Relaxed surfaces of SiLu3Se2 (P-3m1)

Miller indices refer to the conventional cell with roughly a = 4.0 Å, c = 9.8 Å. A slab's termination, or an adsorbate's site, needn't be the most stable one. Unless it was free, the lattice is the bulk crystal's, which may come from another functional.

A (01-12) slab (15 Lu, 10 Se and 5 Si atoms), relaxed in r2SCAN:
30
Lattice="4.0119 0 0 0 12.0336 0 0 0 26.7693" pbc="T T F"
Si 2.006 9.997 7.541
Se 2.006 2.096 7.605
Se 2.006 5.984 7.675
Lu 0 8.178 7.836
Lu 0 11.911 7.861
Lu 0 4.016 7.961
Lu 2.006 10.174 10.419
Si 0 0.015 10.54
Lu 2.006 1.896 10.632
Se 0 4.035 10.621
Lu 2.006 6.025 10.575
Se 0 8.011 10.597
Lu 0 0.121 13.291
Si 2.006 2.006 13.385
Se 2.006 6.038 13.407
Lu 0 8.023 13.385
Se 2.006 10.008 13.362
Lu 0 3.892 13.479
Lu 2.006 2.117 16.137
Se 0 12.011 16.149
Si 0 3.997 16.229
Se 0 8.035 16.172
Lu 2.006 10.021 16.194
Lu 2.006 5.872 16.35
Lu 0 12.03 18.809
Lu 0 4.135 18.908
Lu 0 7.868 18.934
Se 2.006 10.062 19.094
Se 2.006 1.916 19.164
Si 2.006 6.049 19.229

A (01-13) slab (15 Lu, 10 Se and 5 Si atoms), relaxed in r2SCAN with the first 12 atoms held:
30
Lattice="4.0119 0 0 -2.0059 14.3236 0 0 0 26.6207" pbc="T T F"
Lu 2.006 1.857 11.288
Si 0 0 11.569
Lu 0 12.466 11.851
Se 2.006 10.371 12.386
Lu 0 8.426 12.761
Se 2.006 6.481 13.136
Lu 0 4.385 13.671
Si 2.006 2.528 13.953
Lu 0 0.671 14.234
Se 0 12.899 14.769
Lu 2.006 10.954 15.144
Se 0 9.009 15.519
Se 2.006 5.173 7.669
Lu 0 3.4 8.212
Se 2.006 1.407 8.303
Si 0 11.752 9.037
Lu 2.006 13.67 8.965
Lu 2.006 10.03 9.644
Se 0 7.9 9.966
Lu 2.006 5.962 10.305
Se 0 3.983 10.838
Lu 2.006 6.944 16.078
Si 0 5.036 16.417
Lu 2.006 3.118 16.576
Se 0 1.089 17.276
Lu 0 13.457 17.35
Se 2.006 11.629 18.005
Lu 0 9.567 18.179
Lu 0 6.052 18.915
Si 2.006 7.831 18.901

A (0001) slab (6 Lu, 4 Se and 2 Si atoms), relaxed in r2SCAN with the first 6 atoms held:
12
Lattice="4.0119 0 0 -2.0059 3.4744 0 0 0 33.0627" pbc="T T F"
Se 2.006 1.158 12.405
Lu 0 0 14.011
Se 0 2.316 15.618
Lu 2.006 1.158 17.445
Si 0 0 18.924
Lu 0 2.316 20.403
Lu 2.006 1.158 7.696
Si 0 0 9.12
Lu 0 2.316 10.656
Se 2.006 1.158 22.195
Lu 0 0 24.04
Se 0 2.316 25.404
